Relaxed structures: Sn(100) on MoN(10−10) (δ-MoN structure)

The metal film is strained to fit the substrate, and the learned potential PET-MAD placed it. DFT then relaxed the substrate's upper half and the film's two nearest planes, with the rest of the film rigid.

The strained film alone (56 Sn atoms), relaxed in r2SCAN+rVV10:
56
Lattice="-5.7234 0 0 0 -22.5194 0 0 0 30.8579" pbc="T T F"
Sn -2.87 -17.551 16.411
Sn -2.871 -11.134 16.445
Sn -2.87 -1.479 16.437
Sn -2.868 -20.797 16.493
Sn -2.871 -14.36 16.486
Sn -2.871 -7.923 16.464
Sn -2.87 -4.705 16.468
Sn -0.008 -16.534 16.634
Sn -0.009 -13.328 16.633
Sn -0.009 -10.104 16.643
Sn -0.009 -6.881 16.633
Sn -0.009 -3.668 16.616
Sn -0.009 -0.445 16.644
Sn -0.006 -19.748 16.659
Sn -2.87 -18.005 19.349
Sn -2.87 -21.221 19.406
Sn -2.869 -14.793 19.398
Sn -2.869 -11.567 19.365
Sn -2.87 -8.357 19.376
Sn -2.87 -5.132 19.387
Sn -2.869 -1.922 19.361
Sn -0.008 -22.231 19.484
Sn -0.008 -19.013 19.493
Sn -0.008 -15.805 19.48
Sn -0.007 -12.589 19.483
Sn -0.008 -9.377 19.479
Sn -0.008 -6.151 19.476
Sn -0.008 -2.94 19.48
Sn -2.868 -20.546 22.369
Sn -0.007 -19.742 22.369
Sn -2.868 -17.329 22.369
Sn -0.007 -16.525 22.369
Sn -2.868 -14.112 22.369
Sn -0.007 -13.308 22.369
Sn -2.868 -10.895 22.369
Sn -0.007 -10.091 22.369
Sn -2.868 -7.678 22.369
Sn -0.007 -6.874 22.369
Sn -2.868 -4.461 22.369
Sn -0.007 -3.657 22.369
Sn -2.868 -1.244 22.369
Sn -0.007 -0.44 22.369
Sn -0.007 -22.155 25.303
Sn -2.868 -21.35 25.303
Sn -0.007 -18.938 25.303
Sn -2.868 -18.133 25.303
Sn -0.007 -15.721 25.303
Sn -2.868 -14.916 25.303
Sn -0.007 -12.504 25.303
Sn -2.868 -11.699 25.303
Sn -0.007 -9.287 25.303
Sn -2.868 -8.482 25.303
Sn -0.007 -6.069 25.303
Sn -2.868 -5.265 25.303
Sn -0.007 -2.852 25.303
Sn -2.868 -2.048 25.303

The substrate's slab alone (64 Mo and 64 N atoms), relaxed in r2SCAN+rVV10:
128
Lattice="-5.7234 0 0 0 -22.5194 0 0 0 30.8579" pbc="T T F"
N -1.424 -18.324 5.5
N -1.424 -12.694 5.5
N -1.424 -7.064 5.5
N -1.424 -1.434 5.5
N -1.422 -21.136 5.604
N -4.287 -18.334 5.59
N -1.422 -15.506 5.604
N -4.287 -12.704 5.59
N -1.422 -9.876 5.604
N -4.287 -7.074 5.59
N -1.422 -4.247 5.604
N -4.287 -1.444 5.59
Mo -2.812 -19.695 6.243
Mo -2.816 -16.942 6.24
Mo -0.028 -16.947 6.238
Mo -2.812 -14.065 6.243
Mo -2.816 -11.312 6.24
Mo -0.028 -11.317 6.238
Mo -2.812 -8.435 6.243
Mo -2.816 -5.682 6.24
Mo -0.028 -5.687 6.238
Mo -2.812 -2.805 6.243
Mo -2.816 -0.052 6.24
Mo -0.028 -0.058 6.238
Mo -0.038 -19.696 6.262
Mo -0.038 -14.067 6.262
Mo -0.038 -8.437 6.262
Mo -0.038 -2.807 6.262
N -4.288 -21.129 6.772
N -4.288 -15.499 6.772
N -4.288 -9.869 6.772
N -4.288 -4.239 6.772
N -2.849 -18.358 7.829
N -0.004 -18.271 7.83
N -2.849 -12.728 7.829
N -0.004 -12.642 7.83
N -2.849 -7.098 7.829
N -0.004 -7.012 7.83
N -2.849 -1.468 7.829
N -0.004 -1.382 7.83
Mo -4.236 -22.511 8.526
Mo -4.334 -19.737 8.55
Mo -4.236 -16.881 8.526
Mo -4.334 -14.107 8.55
Mo -4.236 -11.251 8.526
Mo -4.334 -8.477 8.55
Mo -4.236 -5.621 8.526
Mo -4.334 -2.847 8.55
Mo -1.493 -22.499 8.553
Mo -1.375 -19.727 8.59
Mo -1.493 -16.869 8.553
Mo -1.375 -14.097 8.59
Mo -1.493 -11.239 8.553
Mo -1.375 -8.467 8.59
Mo -1.493 -5.609 8.553
Mo -1.375 -2.837 8.59
N 0 -21.244 9.42
N -2.862 -21.066 9.421
N 0 -15.614 9.42
N -2.862 -15.436 9.421
N 0 -9.984 9.42
N -2.862 -9.806 9.421
N 0 -4.354 9.42
N -2.862 -4.176 9.421
N -4.285 -18.287 10.235
N -4.285 -12.657 10.235
N -4.285 -7.027 10.235
N -4.285 -1.397 10.235
N -1.432 -18.283 10.268
N -1.432 -12.653 10.268
N -1.432 -7.023 10.268
N -1.432 -1.393 10.268
Mo -5.71 -19.715 11.073
Mo -2.87 -19.687 11.13
Mo -5.716 -16.945 11.136
Mo -5.71 -14.086 11.073
Mo -2.87 -14.057 11.13
Mo -5.716 -11.316 11.136
Mo -5.71 -8.456 11.073
Mo -2.87 -8.428 11.13
Mo -5.716 -5.686 11.136
Mo -5.71 -2.826 11.073
Mo -2.87 -2.798 11.13
Mo -5.716 -0.056 11.136
Mo -2.868 -16.919 11.152
Mo -2.868 -11.289 11.152
Mo -2.868 -5.659 11.152
Mo -2.868 -0.03 11.152
N -4.3 -21.114 11.842
N -1.424 -21.114 11.838
N -4.3 -15.484 11.842
N -1.424 -15.484 11.838
N -4.3 -9.854 11.842
N -1.424 -9.854 11.838
N -4.3 -4.224 11.842
N -1.424 -4.224 11.838
N -2.862 -18.284 12.907
N -2.862 -12.654 12.907
N -2.862 -7.024 12.907
N -2.862 -1.394 12.907
Mo -4.339 -22.474 13.437
Mo -1.39 -22.47 13.435
Mo -4.335 -19.722 13.42
Mo -1.393 -19.728 13.411
Mo -4.339 -16.844 13.437
Mo -1.39 -16.84 13.435
Mo -4.335 -14.092 13.42
Mo -1.393 -14.099 13.411
Mo -4.339 -11.215 13.437
Mo -1.39 -11.21 13.435
Mo -4.335 -8.463 13.42
Mo -1.393 -8.469 13.411
Mo -4.339 -5.585 13.437
Mo -1.39 -5.581 13.435
Mo -4.335 -2.833 13.42
Mo -1.393 -2.839 13.411
N -2.861 -21.07 14.081
N -0.004 -18.29 14.063
N -2.861 -15.44 14.081
N -0.004 -12.66 14.063
N -2.861 -9.81 14.081
N -0.004 -7.03 14.063
N -2.861 -4.18 14.081
N -0.004 -1.4 14.063
N -0.003 -21.1 14.173
N -0.003 -15.47 14.173
N -0.003 -9.841 14.173
N -0.003 -4.211 14.173

The strained film alone (56 Sn atoms), relaxed in r2SCAN+rVV10:
56
Lattice="-5.7234 0 0 0 -22.5194 0 0 0 30.8579" pbc="T T F"
Sn -3.932 -20.372 16.265
Sn -1.07 -19.358 16.255
Sn -3.932 -17.155 16.265
Sn -1.07 -16.142 16.255
Sn -3.932 -13.938 16.265
Sn -1.07 -12.924 16.255
Sn -3.932 -10.72 16.265
Sn -1.07 -9.707 16.255
Sn -3.932 -7.503 16.265
Sn -1.07 -6.49 16.255
Sn -3.932 -4.286 16.265
Sn -1.07 -3.273 16.255
Sn -3.932 -1.069 16.265
Sn -1.07 -0.056 16.255
Sn -1.062 -22.014 19.137
Sn -3.924 -20.957 19.142
Sn -1.062 -18.797 19.137
Sn -3.924 -17.74 19.142
Sn -1.062 -15.58 19.138
Sn -3.924 -14.523 19.142
Sn -1.062 -12.363 19.137
Sn -3.924 -11.306 19.142
Sn -1.062 -9.146 19.137
Sn -3.924 -8.089 19.142
Sn -1.062 -5.929 19.137
Sn -3.924 -4.872 19.142
Sn -1.062 -2.712 19.137
Sn -3.924 -1.654 19.142
Sn -3.924 -20.278 22.079
Sn -1.062 -19.474 22.079
Sn -3.924 -17.061 22.079
Sn -1.062 -16.256 22.079
Sn -3.924 -13.844 22.079
Sn -1.062 -13.039 22.079
Sn -3.924 -10.627 22.079
Sn -1.062 -9.822 22.079
Sn -3.924 -7.41 22.079
Sn -1.062 -6.605 22.079
Sn -3.924 -4.193 22.079
Sn -1.062 -3.388 22.079
Sn -3.924 -0.976 22.079
Sn -1.062 -0.171 22.079
Sn -1.062 -21.886 25.013
Sn -3.924 -21.082 25.013
Sn -1.062 -18.669 25.013
Sn -3.924 -17.865 25.013
Sn -1.062 -15.452 25.013
Sn -3.924 -14.648 25.013
Sn -1.062 -12.235 25.013
Sn -3.924 -11.431 25.013
Sn -1.062 -9.018 25.013
Sn -3.924 -8.214 25.013
Sn -1.062 -5.801 25.013
Sn -3.924 -4.997 25.013
Sn -1.062 -2.584 25.013
Sn -3.924 -1.78 25.013
